Relaxed point defects in SrLaInS3Se (Pmc21)

Each is one defect in a periodic cell, named by the atoms that it adds and removes. Nearby atoms may have rearranged, and its site needn't be the most stable one. Unless it was free, the lattice is the bulk crystal's, which may come from another functional.

One interstitial In atom (In13La12S36Se12Sr12, charge +2, atomic moments summing to 0.6 μB), relaxed in r2SCAN+rVV10:
85
Lattice="0 0 11.6082 12.2076 0 0 0 14.7131 0" pbc="T T T"
S 8.137 13.649 0.216
S 0.143 14.243 0.164
S 3.923 14.241 0.167
In 8.139 8.094 0.508
In 8.133 10.958 0.534
In 0.075 9.4 0.648
In 3.992 9.4 0.65
S 4.078 5.075 0.842
S 12.198 5.075 0.844
S 8.139 5.225 0.79
La 0.012 2.277 1.254
La 4.058 2.277 1.254
La 8.137 2.322 1.279
Se 2.034 11.201 1.575
Se 5.787 11.296 1.663
Se 10.483 11.297 1.657
La 2.035 6.013 2.696
S 6.114 0.958 2.822
S 10.162 0.955 2.82
La 6.047 5.949 2.803
La 10.23 5.948 2.805
S 2.035 0.991 2.868
S 4.068 8.097 2.875
S 12.205 8.097 2.873
S 8.138 7.987 2.999
Sr 0.03 13.506 3.185
Sr 4.039 13.507 3.187
Sr 8.137 13.54 3.283
Se 8.137 3.922 4.041
Se 4.072 3.92 4.079
Se 12.202 3.918 4.08
Sr 2.035 9.591 4.437
Sr 6.076 9.592 4.435
Sr 10.201 9.593 4.433
S 2.034 12.43 5.093
S 6.095 12.429 5.092
S 10.181 12.431 5.091
In 2.035 1.954 5.216
In 6.093 1.971 5.174
In 10.181 1.97 5.172
S 2.037 6.78 5.59
S 6.102 6.781 5.656
S 10.179 6.78 5.658
S 4.078 0.605 5.928
S 8.137 0.608 5.904
S 12.197 0.606 5.928
In 0.032 5.371 6.417
In 4.043 5.373 6.416
In 8.14 5.367 6.442
S 8.139 9.647 6.51
S 0.021 9.688 6.589
S 4.046 9.687 6.591
La 4.071 12.518 7.069
La 8.139 12.491 7.06
La 12.206 12.518 7.069
Se 2.039 3.555 7.369
Se 6.11 3.563 7.362
Se 10.173 3.563 7.362
La 6.102 8.638 8.33
La 10.175 8.636 8.329
La 2.034 8.679 8.401
S 2.036 13.883 8.624
S 6.122 13.926 8.616
S 10.155 13.923 8.62
S 0.034 6.583 8.667
S 4.034 6.583 8.667
S 8.139 6.568 8.731
Sr 8.138 1.452 8.805
Sr 0.018 1.395 8.891
Sr 4.052 1.396 8.889
Se 8.142 10.656 9.535
Se 4.097 10.922 9.867
Se 12.189 10.918 9.864
Sr 6.048 5.107 10.241
Sr 10.228 5.106 10.242
Sr 2.034 5.211 10.318
S 6.157 2.265 10.902
S 10.119 2.263 10.903
S 2.035 2.389 10.868
In 2.034 12.725 10.906
In 5.792 12.933 10.88
In 10.487 12.922 10.881
S 5.881 7.91 11.234
S 10.398 7.911 11.231
S 2.036 8.035 11.344

S in place of one Sr atom (In12La12S37Se12Sr11, charge +2), relaxed in r2SCAN+rVV10:
84
Lattice="0 0 11.6082 12.2076 0 0 0 14.7131 0" pbc="T T T"
S 0.027 14.043 0.152
S 4.036 14.044 0.154
S 8.137 14.15 0.153
In 8.14 9.34 0.609
S 0.401 5.117 0.692
S 3.664 5.119 0.684
In 4.262 9.476 0.694
In 12.016 9.476 0.695
S 8.139 5.086 0.767
La 0.05 2.144 1.152
La 4.018 2.146 1.154
La 8.138 2.257 1.266
Se 2.034 10.995 1.47
Se 6.153 11.206 1.589
Se 10.122 11.207 1.591
La 6.137 6.121 2.62
La 10.141 6.122 2.622
S 2.034 0.879 2.839
S 6.089 0.889 2.795
S 10.186 0.891 2.794
S 0.014 8.129 2.873
S 4.055 8.126 2.873
S 8.138 8.162 2.924
La 2.035 5.978 2.959
Sr 4.09 13.384 3.138
Sr 12.182 13.384 3.136
Sr 8.139 13.434 3.161
Se 4.227 3.992 3.743
Se 12.047 3.99 3.741
Se 8.138 3.933 4.017
Sr 2.035 9.587 4.473
Sr 6.097 9.568 4.514
Sr 10.179 9.569 4.514
In 6.149 1.976 5.094
In 10.134 1.976 5.094
S 2.031 12.413 5.056
S 6.11 12.398 5.093
S 10.166 12.399 5.095
In 2.035 1.711 5.203
S 6.089 6.737 5.579
S 10.192 6.737 5.577
S 2.033 6.788 5.686
S 4.139 0.558 5.911
S 8.14 0.6 5.927
S 12.14 0.557 5.914
In 8.142 5.361 6.394
In 4.099 5.34 6.459
In 12.177 5.34 6.462
S 4.07 9.649 6.611
S 8.137 9.64 6.648
S 12.205 9.649 6.612
Se 2.038 3.535 7.074
La -0.001 12.471 7.066
La 4.068 12.469 7.061
La 8.139 12.476 7.068
Se 6.089 3.53 7.307
Se 10.194 3.531 7.305
La 2.036 8.564 8.37
La 6.087 8.653 8.465
La 10.189 8.653 8.464
S 2.036 13.813 8.622
S 0.007 6.558 8.72
S 4.062 6.558 8.719
S 8.14 6.561 8.688
S 6.089 13.805 8.656
S 10.187 13.809 8.656
Sr 8.135 1.314 8.914
Sr 0.013 1.37 8.867
Sr 4.054 1.372 8.865
Se 0.052 10.669 9.874
Se 4.027 10.673 9.874
Se 8.148 10.783 9.899
Sr 6.061 5.133 10.219
Sr 10.216 5.132 10.221
S 2.034 2.402 10.775
S 6.087 2.332 10.875
S 10.188 2.332 10.873
In 2.034 12.683 10.913
S 2.034 5.763 11.022
In 6.131 12.792 10.981
In 10.141 12.79 10.978
S 2.036 7.8 11.343
S 6.108 7.902 11.458
S 10.174 7.902 11.458

S in place of one Sr atom (In12La12S37Se12Sr11, charge -2), loosely relaxed in r2SCAN+rVV10:
84
Lattice="0 0 11.6082 12.2076 0 0 0 14.7131 0" pbc="T T T"
S 12.153 14.076 0.133
S 8.099 14.158 0.105
S 4.064 14.055 0.159
In 0.035 9.352 0.621
In 4.057 9.354 0.614
In 8.145 9.409 0.615
S 8.149 5.102 0.83
S 4.288 5.159 0.937
S 11.977 5.215 0.996
La 0.022 2.301 1.172
La 4.008 2.34 1.172
La 8.109 2.282 1.218
Se 2.03 11.199 1.595
Se 6.12 11.198 1.581
Se 10.154 11.205 1.583
La 2.03 6.046 2.472
S 10.153 0.948 2.797
S 2.019 0.964 2.831
S 6.061 0.96 2.779
La 6.147 6.034 2.752
La 10.119 6.042 2.783
S 4.081 8.148 2.898
S 8.133 8.184 2.89
S 12.19 8.161 2.908
Sr 4.048 13.439 3.109
Sr 8.122 13.433 3.079
Sr 12.195 13.433 3.104
Se 4.055 3.935 4.09
Se 8.119 3.921 4.082
Se 12.163 3.896 4.107
Sr 2.033 9.546 4.481
Sr 6.094 9.582 4.475
Sr 10.176 9.589 4.476
In 6.075 2.004 5.117
In 10.186 1.992 5.143
S 2.022 12.405 5.061
S 6.101 12.424 5.058
S 10.163 12.429 5.062
In 2.016 2.027 5.171
S 2.03 6.731 5.539
S 6.117 6.783 5.649
S 10.17 6.787 5.665
S 4.068 0.569 5.845
S 8.122 0.624 5.891
S 12.192 0.576 5.9
In 0.032 5.377 6.458
In 4.036 5.392 6.454
In 8.144 5.384 6.458
S 0.012 9.679 6.614
S 4.051 9.672 6.613
S 8.134 9.695 6.609
La 8.137 12.53 7.046
La 0.002 12.495 7.063
La 4.056 12.49 7.055
Se 2.035 3.51 7.384
Se 6.117 3.549 7.359
Se 10.146 3.548 7.383
La 6.085 8.661 8.435
La 10.201 8.672 8.439
La 2.036 8.564 8.518
S 2.037 13.829 8.613
S 6.093 13.85 8.62
S 10.181 13.862 8.626
Sr 4.145 1.412 8.715
S 0.007 6.603 8.696
S 4.072 6.598 8.702
S 8.153 6.591 8.731
Sr 12.185 1.411 8.824
Sr 8.135 1.368 8.877
Se 0.053 10.811 9.845
Se 4.085 10.811 9.838
Se 8.169 10.885 9.827
Sr 6.049 5.207 10.308
Sr 10.272 5.195 10.321
S 2.152 1.663 10.798
S 6.071 2.335 10.822
S 10.151 2.321 10.847
In 2.005 12.726 10.95
In 6.084 12.744 10.951
In 10.116 12.759 10.96
S 1.734 3.673 11.082
S 6.131 8.052 11.358
S 10.166 8.06 11.359
S 2.051 7.938 11.454

S in place of one Sr atom (In12La12S37Se12Sr11, charge -4), relaxed in r2SCAN+rVV10:
84
Lattice="0 0 11.6082 12.2076 0 0 0 14.7131 0" pbc="T T T"
S 12.191 14.141 0.074
S 4.048 14.173 0.073
S 8.137 14.163 0.075
In 8.163 9.346 0.582
In 4.046 9.374 0.593
In 12.201 9.406 0.665
S 12.205 4.951 0.813
S 4.077 5.073 0.791
S 8.124 5.071 0.79
La 4.076 2.258 1.246
La 8.13 2.253 1.242
La 12.205 2.075 1.341
Se 2.202 11.12 1.432
Se 9.972 11.108 1.425
Se 6.095 11.24 1.617
La 2.023 6.06 2.628
La 6.099 6.092 2.645
La 10.173 6.057 2.626
S 6.106 0.955 2.837
S 2.121 0.974 2.858
S 10.086 0.974 2.858
S 4.058 8.134 2.91
S 8.137 8.131 2.912
S 12.198 8.064 2.867
Sr 4.083 13.4 3.03
Sr 8.137 13.394 3.034
S 12.199 11.596 3.672
Se 4.082 3.983 4.029
Se 8.093 3.983 4.03
Se 12.188 4.005 4.038
Sr 10.235 9.698 4.45
Sr 6.095 9.627 4.466
Sr 1.963 9.693 4.452
S 2.525 12.482 5.125
S 6.11 12.458 5.076
S 9.71 12.504 5.143
In 2.118 1.996 5.155
In 6.127 2.017 5.197
In 10.13 2 5.152
S 2.023 6.782 5.568
S 6.099 6.784 5.6
S 10.172 6.787 5.57
S 4.129 0.694 6.011
S 8.112 0.695 6.011
S 0.015 0.844 6.028
La 0.015 12.672 6.208
In 4.053 5.411 6.431
In 8.148 5.409 6.429
In 12.201 5.405 6.403
S 4.069 9.595 6.603
S 8.125 9.592 6.592
S 0 9.729 6.733
La 4.172 12.435 7.163
La 8.037 12.42 7.159
Se 2.068 3.594 7.365
Se 6.105 3.629 7.4
Se 10.149 3.591 7.368
La 6.103 8.688 8.413
La 2.025 8.759 8.499
La 10.178 8.755 8.488
S 2.006 13.716 8.57
S 10.203 13.714 8.566
S 4.051 6.615 8.72
S 8.152 6.612 8.718
S 12.205 6.614 8.69
S 6.112 13.925 8.713
Sr 4.03 1.308 8.947
Sr 8.181 1.309 8.942
Sr 12.205 1.148 9.015
Se 8.038 10.747 9.787
Se 4.211 10.761 9.779
Se 0.002 10.726 9.965
Sr 10.187 5.144 10.269
Sr 2.014 5.15 10.273
Sr 6.101 5.177 10.269
S 2.024 2.31 10.887
S 6.102 2.344 10.854
S 10.18 2.309 10.886
In 1.98 12.781 10.941
In 10.196 12.761 10.926
In 6.087 12.746 10.993
S 2.026 7.903 11.406
S 10.186 7.887 11.406
S 6.102 7.961 11.448

S in place of one Sr atom (In12La12S37Se12Sr11, charge +1, atomic moments summing to 0.7 μB), loosely relaxed in r2SCAN+rVV10:
84
Lattice="0 0 11.6082 12.2076 0 0 0 14.7131 0" pbc="T T T"
S 0.012 14.059 0.134
S 4.022 14.055 0.144
S 8.084 14.147 0.147
In 8.142 9.323 0.586
S 3.755 5.12 0.71
In 4.255 9.454 0.682
In 12.004 9.485 0.683
S 8.104 5.071 0.78
S 12.193 5.048 0.918
La 3.992 2.138 1.157
La 0.006 2.219 1.201
La 8.123 2.244 1.253
Se 2.041 10.998 1.471
Se 6.148 11.204 1.59
Se 10.119 11.225 1.58
La 6.133 6.113 2.639
La 10.147 6.006 2.682
S 2.013 0.881 2.842
S 6.077 0.891 2.803
S 10.169 0.906 2.825
La 1.933 5.972 2.825
S 4.039 8.103 2.86
S 8.154 8.147 2.886
S 12.198 8.144 2.86
Sr 4.077 13.387 3.127
Sr 12.175 13.4 3.124
Sr 8.131 13.436 3.154
Se 4.166 3.989 3.76
Se 8.119 3.914 4.022
Se 12.127 3.901 4.066
Sr 2.042 9.568 4.461
Sr 6.105 9.558 4.48
Sr 10.172 9.555 4.497
S 2.023 12.407 5.035
In 6.14 1.941 5.118
S 6.109 12.401 5.082
S 10.165 12.398 5.082
In 1.994 1.84 5.181
In 10.17 1.966 5.154
S 6.124 6.736 5.555
S 10.19 6.739 5.611
S 2.035 6.764 5.628
S 12.161 0.546 5.938
S 4.095 0.576 5.885
S 8.148 0.579 5.919
In 4.089 5.326 6.349
In 8.153 5.36 6.406
In 12.206 5.306 6.474
S 0.007 9.648 6.594
S 4.089 9.67 6.598
S 8.141 9.653 6.631
La 4.055 12.496 7.039
La 0.003 12.469 7.052
La 8.141 12.483 7.065
Se 2.1 3.519 7.199
Se 6.09 3.535 7.288
Se 10.152 3.512 7.379
La 2.054 8.558 8.346
La 10.21 8.625 8.442
La 6.122 8.682 8.461
S 4.153 6.592 8.593
S 2.027 13.82 8.625
S 6.081 13.829 8.634
S 10.189 13.806 8.65
S 0.041 6.559 8.707
S 8.159 6.561 8.695
Sr 8.129 1.328 8.899
Sr 0.009 1.369 8.896
Sr 4.028 1.389 8.865
Se 0.105 10.644 9.857
Se 4.094 10.734 9.864
Se 8.167 10.812 9.886
Sr 6.085 5.137 10.197
Sr 10.27 5.129 10.289
S 2.008 2.414 10.825
S 6.067 2.338 10.861
S 10.155 2.286 10.872
S 2.378 5.814 10.936
In 2.015 12.683 10.914
In 6.088 12.76 10.948
In 10.109 12.835 10.991
S 2.152 7.82 11.325
S 6.109 7.906 11.426
S 10.166 7.944 11.406

S in place of one Sr atom (In12La12S37Se12Sr11, charge -1, atomic moments summing to 0.7 μB), relaxed in r2SCAN+rVV10:
84
Lattice="0 0 11.6082 12.2076 0 0 0 14.7131 0" pbc="T T T"
S 4.047 14.129 0.124
S 12.192 14.123 0.131
S 8.119 14.154 0.096
In 0.028 9.351 0.604
In 4.047 9.356 0.608
In 8.141 9.411 0.595
S 8.137 5.09 0.817
S 4.261 5.153 0.897
S 12.022 5.164 0.886
La 8.125 2.262 1.213
La 4.058 2.303 1.281
La 12.187 2.283 1.291
Se 2.033 11.2 1.591
Se 6.1 11.212 1.571
Se 10.171 11.209 1.571
La 2.039 6.038 2.525
La 6.138 6.047 2.733
La 10.131 6.04 2.737
S 2.025 0.946 2.85
S 6.096 0.928 2.807
S 10.151 0.92 2.812
S 4.072 8.138 2.891
S 12.194 8.132 2.889
S 8.134 8.177 2.872
Sr 4.053 13.407 3.094
Sr 8.126 13.394 3.071
Sr 12.205 13.402 3.099
Se 4.062 3.923 4.074
Se 8.124 3.913 4.058
Se 12.183 3.918 4.069
Sr 2.028 9.543 4.484
Sr 6.089 9.576 4.473
Sr 10.176 9.575 4.474
In 6.091 1.984 5.142
In 10.168 1.984 5.146
S 2.026 12.405 5.063
S 6.094 12.418 5.06
S 10.164 12.42 5.059
In 2.028 2.016 5.191
S 2.029 6.724 5.542
S 6.103 6.773 5.624
S 10.164 6.77 5.623
S 4.073 0.574 5.865
S 8.128 0.616 5.912
S 12.187 0.576 5.87
In 8.132 5.388 6.431
In 0.018 5.385 6.459
In 4.041 5.391 6.46
S 0.007 9.666 6.617
S 4.045 9.669 6.618
S 8.13 9.681 6.605
La 8.131 12.518 7.043
La 0.002 12.489 7.056
La 4.052 12.491 7.057
Se 2.028 3.521 7.395
Se 6.116 3.552 7.361
Se 10.149 3.551 7.365
La 6.076 8.679 8.446
La 10.189 8.682 8.447
La 2.029 8.563 8.523
S 2.026 13.868 8.623
S 6.091 13.855 8.623
S 10.176 13.855 8.626
S 4.068 6.605 8.699
S 8.135 6.603 8.701
S 12.198 6.605 8.694
Sr 4.126 1.397 8.752
Sr 12.143 1.397 8.763
Sr 8.131 1.359 8.899
Se 0.039 10.836 9.846
Se 4.065 10.845 9.849
Se 8.154 10.88 9.825
Sr 6.05 5.203 10.278
Sr 10.217 5.197 10.275
S 2.043 1.791 10.845
S 6.056 2.338 10.854
S 10.201 2.332 10.859
In 2.018 12.724 10.944
In 6.08 12.761 10.949
In 10.15 12.764 10.952
S 1.963 3.795 11.245
S 6.122 8.041 11.37
S 10.161 8.039 11.367
S 2.041 7.94 11.451

S in place of one Sr atom (In12La12S37Se12Sr11, charge -3, atomic moments summing to 0.7 μB), loosely relaxed in r2SCAN+rVV10:
84
Lattice="0 0 11.6082 12.2076 0 0 0 14.7131 0" pbc="T T T"
S 8.15 14.148 0.064
S 4.049 14.151 0.065
S 12.197 14.16 0.052
In 4.044 9.363 0.6
In 8.163 9.357 0.597
In 12.205 9.391 0.616
S 12.206 4.96 0.82
S 4.076 5.075 0.794
S 8.126 5.075 0.792
La 12.206 2.076 1.346
La 4.071 2.252 1.259
La 8.133 2.251 1.256
Se 2.186 11.113 1.444
Se 10.01 11.108 1.442
Se 6.1 11.218 1.584
La 2.023 6.041 2.64
La 10.179 6.044 2.638
La 6.101 6.089 2.65
S 6.103 0.928 2.844
S 12.204 8.088 2.843
S 2.109 0.963 2.876
S 10.097 0.965 2.873
S 4.047 8.131 2.907
S 8.151 8.13 2.907
Sr 4.061 13.386 3.024
Sr 8.149 13.386 3.021
S 12.194 11.903 3.812
Se 4.09 3.985 4.031
Se 8.096 3.986 4.03
Se 12.195 3.99 4.04
Sr 10.261 9.663 4.446
Sr 6.098 9.616 4.451
Sr 1.939 9.661 4.45
S 2.43 12.431 5.089
S 9.793 12.446 5.089
S 6.11 12.451 5.069
In 2.101 1.998 5.162
In 6.117 1.998 5.189
In 10.126 1.999 5.159
S 2.023 6.786 5.579
S 6.101 6.789 5.61
S 10.178 6.788 5.579
S 4.111 0.669 5.992
S 8.112 0.667 5.993
S 0.006 0.816 6.018
In 4.056 5.403 6.423
In 8.146 5.403 6.421
In 12.204 5.387 6.4
La 0.007 12.67 6.452
S 4.065 9.607 6.593
S 8.139 9.609 6.588
S 12.204 9.711 6.708
La 4.139 12.445 7.128
La 8.077 12.44 7.125
Se 2.07 3.596 7.373
Se 6.103 3.608 7.389
Se 10.14 3.595 7.372
La 6.101 8.682 8.415
La 2.024 8.747 8.488
La 10.18 8.743 8.485
S 2.006 13.732 8.576
S 10.207 13.729 8.574
S 4.046 6.614 8.707
S 8.154 6.613 8.705
S 12.205 6.609 8.676
S 6.11 13.887 8.685
Sr 4.035 1.304 8.932
Sr 8.174 1.305 8.929
Sr -0.001 1.201 9.008
Se 4.16 10.768 9.793
Se 8.06 10.765 9.794
Se 0.002 10.752 9.926
Sr 2.013 5.155 10.275
Sr 6.1 5.187 10.266
Sr 10.19 5.153 10.273
S 6.102 2.345 10.848
S 2.031 2.315 10.887
S 10.174 2.316 10.887
In 10.213 12.759 10.942
In 1.977 12.774 10.952
In 6.098 12.75 10.979
S 2.028 7.915 11.402
S 10.179 7.91 11.402
S 6.105 7.981 11.44

S in place of one La atom (In12La11S37Se12Sr12, charge +1), loosely relaxed in r2SCAN+rVV10:
84
Lattice="0 0 11.6082 12.2076 0 0 0 14.7131 0" pbc="T T T"
S 4.051 14.172 0.084
S 8.166 14.172 0.082
S 0.003 14.21 0.173
S 0.004 1.554 0.504
In 0.001 9.384 0.637
In 4.073 9.359 0.611
In 8.137 9.358 0.611
S 4.034 5.02 0.817
S 8.173 5.017 0.817
S 0.003 4.996 0.956
La 4.018 2.219 1.336
La 8.191 2.217 1.338
Se 2.008 11.245 1.543
Se 6.104 11.196 1.521
Se 10.2 11.245 1.543
La 1.995 5.948 2.725
La 10.216 5.946 2.723
La 6.103 6.016 2.67
S 2.037 0.922 2.803
S 6.104 0.928 2.833
S 10.174 0.922 2.806
S -0.001 8.119 2.891
S 4.054 8.103 2.86
S 8.151 8.103 2.861
Sr 4.043 13.412 3.091
Sr 8.166 13.414 3.09
Sr 0.002 13.528 3.171
Se 4.076 3.923 4.082
Se 8.127 3.925 4.077
Se 0 3.916 4.296
Sr 6.103 9.555 4.448
Sr 2.034 9.541 4.465
Sr 10.175 9.543 4.465
S 6.106 12.411 5.033
In 2.035 1.998 5.114
In 10.172 2 5.114
S 2.038 12.384 5.064
S 10.173 12.386 5.064
In 6.106 1.958 5.185
S 6.109 6.757 5.623
S 2.066 6.766 5.674
S 10.14 6.771 5.674
S 12.206 0.567 5.829
S 4.061 0.61 5.921
S 8.149 0.606 5.921
In 4.086 5.359 6.465
In 8.127 5.354 6.465
In 12.205 5.389 6.473
S 0.001 9.663 6.639
S 4.08 9.664 6.598
S 8.127 9.659 6.596
La 0.004 12.498 7.04
La 4.078 12.502 7.019
La 8.134 12.5 7.021
Se 6.105 3.542 7.396
Se 2.133 3.508 7.51
Se 10.079 3.502 7.517
La 2.057 8.672 8.433
La 6.102 8.653 8.432
La 10.153 8.672 8.432
Sr 0.004 1.423 8.593
S 6.105 13.827 8.629
S 2.034 13.862 8.632
S 10.182 13.863 8.632
S -0.001 6.6 8.719
S 4.06 6.587 8.741
S 8.147 6.589 8.738
Sr 4.103 1.307 8.889
Sr 8.109 1.303 8.889
Se 4.086 10.823 9.812
Se 8.127 10.818 9.81
Se 0.002 10.987 9.894
Sr 6.104 5.141 10.308
Sr 1.967 5.203 10.377
Sr 10.24 5.203 10.378
In 2.217 12.605 10.835
In 9.997 12.6 10.832
S 1.669 2.222 10.941
S 10.548 2.222 10.943
S 6.107 2.3 10.917
In 6.109 12.828 10.974
S 2.023 8.039 11.361
S 6.105 7.979 11.39
S 10.191 8.04 11.358

S in place of one La atom (In12La11S37Se12Sr12, charge +3), loosely relaxed in r2SCAN+rVV10:
84
Lattice="0 0 11.6082 12.2076 0 0 0 14.7131 0" pbc="T T T"
S 4.177 14.175 0.138
S 12.156 14.095 0.177
S 8.159 14.231 0.201
In 8.13 9.345 0.578
In 12.068 9.413 0.715
S 0.048 5.091 0.803
S 4.037 5.13 0.841
S 8.121 5.133 0.825
In 4.228 9.404 0.768
La 0.014 2.247 1.234
Se 2.206 11.105 1.188
La 4.087 2.279 1.269
La 8.156 2.318 1.286
Se 6.138 11.227 1.459
Se 10.243 11.23 1.548
La 10.171 6.071 2.642
La 6.098 6.02 2.718
S 2.054 0.903 2.814
S 6.126 0.939 2.848
S 10.181 0.948 2.842
La 2.022 5.879 2.77
S 0.068 8.142 2.87
S 3.974 8.143 2.922
S 8.089 8.169 2.869
Sr 4.095 13.421 3.08
Sr 8.168 13.486 3.17
Sr 12.187 13.466 3.17
Se 12.146 3.849 3.993
Se 4.092 3.899 4.077
Se 8.154 3.966 4.051
Sr 6.084 9.571 4.478
Sr 10.152 9.58 4.455
Sr 1.949 9.41 4.729
S 2.05 12.303 4.948
S 6.131 12.404 5.014
In 2.045 1.941 5.148
S 10.17 12.416 5.07
In 10.231 1.935 5.195
In 6.156 1.975 5.167
S 2.023 6.624 5.558
S 6.07 6.78 5.623
S 10.202 6.761 5.63
S 0.043 0.544 5.927
S 4.087 0.632 5.933
S 8.188 0.614 5.976
In 0.016 5.287 6.284
In 8.144 5.35 6.403
In 4.063 5.303 6.481
S 8.08 9.649 6.598
S 12.06 9.673 6.64
S 4.014 9.698 6.872
La 4.077 12.633 6.916
La 0.039 12.43 7.008
La 8.157 12.466 7.046
Se 1.99 3.507 7.361
Se 6.159 3.518 7.355
Se 10.279 3.609 7.39
La 6.075 8.461 8.361
La 10.084 8.681 8.377
S 6.103 13.795 8.643
S 4.069 6.491 8.686
S 8.176 6.522 8.702
S 10.243 13.743 8.66
S 2.049 13.78 8.662
S 0.117 6.808 8.762
Sr 0.013 1.322 8.892
Sr 8.162 1.344 8.936
Sr 4.098 1.368 8.907
Se 3.79 10.414 8.962
S 1.407 8.489 9.253
Se 0.107 10.39 9.753
Se 8.229 10.867 9.89
Sr 2.081 5.073 10.231
Sr 6.094 5.135 10.304
Sr 10.201 5.172 10.325
S 2.058 2.257 10.882
S 6.121 2.322 10.903
S 10.188 2.331 10.884
In 10.042 12.826 10.999
In 6.247 12.885 10.969
In 2.072 13.094 11.042
S 1.981 7.984 11.149
S 6.032 8.044 11.321
S 10.143 7.951 11.429

S in place of one La atom (In12La11S37Se12Sr12, charge -1), loosely relaxed in r2SCAN+rVV10:
84
Lattice="0 0 11.6082 12.2076 0 0 0 14.7131 0" pbc="T T T"
S 0.052 14.096 0.092
S 4.106 14.083 0.129
S 8.228 14.155 0.127
In 4.028 9.326 0.588
In 8.131 9.351 0.603
In 12.19 9.355 0.601
S 12.149 5.036 0.771
S 4.045 5.087 0.793
S 8.094 5.111 0.781
La 3.972 2.225 1.22
La 8.251 2.302 1.332
Se 2.056 11.115 1.546
S 11.363 3.199 1.589
Se 10.171 11.142 1.559
Se 6.132 11.168 1.558
La 6.086 6.019 2.647
La 10.122 5.948 2.666
La 2.046 6.008 2.665
S 6.134 0.927 2.837
S 2.081 0.892 2.859
S 10.184 0.924 2.908
S 4.06 8.116 2.877
S 8.129 8.11 2.877
S 12.185 8.074 2.857
Sr 4.088 13.423 3.109
Sr 8.168 13.418 3.094
Sr 0.03 13.556 3.059
Se 0.003 3.906 3.9
Se 4.112 3.945 4.008
Se 8.119 3.938 4.06
Sr 2.008 9.569 4.435
Sr 10.174 9.557 4.438
Sr 6.099 9.557 4.457
S 10.2 12.412 5.05
In 2.069 1.822 5.14
S 2.048 12.41 5.058
S 6.135 12.4 5.057
In 10.174 1.882 5.216
In 6.116 1.955 5.156
S 10.153 6.748 5.609
S 2.002 6.762 5.56
S 6.086 6.763 5.6
S 0.01 0.6 6.037
S 4.124 0.58 5.99
S 8.122 0.604 6.019
In 4.046 5.34 6.369
In 8.105 5.347 6.422
In 12.177 5.391 6.427
S 4.046 9.644 6.582
S 8.136 9.656 6.592
S 12.196 9.658 6.583
La 0.023 12.502 7.042
La 4.098 12.473 7.044
La 8.169 12.489 7.045
Se 1.967 3.567 7.201
Se 6.092 3.54 7.371
Se 10.161 3.542 7.376
La 6.081 8.698 8.446
La 10.163 8.707 8.449
La 2.012 8.688 8.451
S 4.043 6.589 8.647
S 2.09 13.774 8.629
S 8.093 6.614 8.675
S 12.193 6.587 8.698
S 6.146 13.776 8.674
S 10.195 13.812 8.651
Sr 4.157 1.306 8.933
Sr 8.186 1.3 9.003
Sr 0.089 1.259 9.135
Se 4.025 10.745 9.824
Se 12.203 10.728 9.801
Se 8.141 10.801 9.83
Sr 2.053 5.102 10.213
Sr 10.101 5.19 10.219
Sr 6.06 5.141 10.267
S 2.189 2.345 10.745
S 6.185 2.314 10.922
S 10.349 2.432 11.021
In 2.049 12.748 10.974
In 6.184 12.787 11.016
In 10.252 12.755 10.987
S 1.977 7.884 11.413
S 6.078 7.972 11.384
S 10.159 7.965 11.372

S in place of one La atom (In12La11S37Se12Sr12, charge -3), loosely relaxed in r2SCAN+rVV10:
84
Lattice="0 0 11.6082 12.2076 0 0 0 14.7131 0" pbc="T T T"
S 2.031 7.919 0.049
S 8.108 14.043 0.106
S 4.061 14.158 0.145
S 0.032 14.179 0.161
In 8.121 9.38 0.639
In 4.053 9.346 0.659
In 0.02 9.373 0.685
S 8.147 5.012 0.794
S 4.086 5.057 0.775
S 12.206 5.061 0.773
La 0.019 2.234 1.236
La 4.068 2.23 1.228
La 8.141 2.177 1.24
Se 2.001 11.206 1.613
Se 6.084 11.169 1.648
Se 10.082 11.158 1.712
La 6.108 6.023 2.635
La 10.204 6.019 2.633
La 2.05 6.098 2.569
S 10.188 0.849 2.798
S 2.045 0.885 2.822
S 6.101 0.858 2.803
S 8.171 8.073 2.877
S 4.12 8.145 2.974
S 0.018 8.158 2.989
Sr 0.005 13.346 3.114
Sr 4.072 13.349 3.111
Sr 8.146 13.362 3.131
Se 4.126 3.85 4.016
Se 12.172 3.845 4.009
Se 8.164 3.861 3.99
Sr 6.246 9.589 4.45
Sr 10.152 9.565 4.459
Sr 2.131 9.41 4.836
S 2.027 12.36 5.019
In 2.049 1.942 5.147
In 6.093 1.913 5.135
In 10.193 1.934 5.123
S 6.132 12.443 5.083
S 10.179 12.406 5.107
S 2.045 6.563 5.464
S 6.168 6.681 5.527
S 10.171 6.688 5.518
S 4.062 0.539 5.907
S 0.015 0.558 5.908
S 8.151 0.563 5.875
In 8.164 5.328 6.39
In 4.108 5.355 6.412
In 12.2 5.351 6.423
S 4.472 9.697 6.572
S 8.238 9.601 6.675
S 11.994 9.667 6.692
La 4.003 12.372 7.077
La 8.142 12.444 7.082
La 0.054 12.454 7.119
Se 6.142 3.473 7.34
Se 10.155 3.484 7.346
Se 2.039 3.477 7.35
S 1.588 9.919 7.661
La 6.038 8.648 8.5
S 4.165 6.502 8.631
S 12.101 6.539 8.633
La 10.191 8.653 8.648
S 6.084 13.818 8.608
S 10.167 13.854 8.624
S 8.143 6.559 8.68
S 2.041 13.858 8.684
Sr 4.067 1.337 8.878
Sr 8.132 1.303 8.856
Sr 0.008 1.351 8.885
Se 8.039 10.74 9.872
Se 4.117 10.909 9.98
Se 11.893 10.982 10.064
Sr 2.031 5.373 10.174
Sr 6.117 5.128 10.256
Sr 10.169 5.117 10.255
S 2.042 2.426 10.834
S 6.118 2.285 10.853
S 10.164 2.281 10.861
In 6.018 12.669 10.932
In 2.046 12.726 10.991
In 10.211 12.784 11.021
S 6.098 7.925 11.481
S 10.178 7.924 11.517
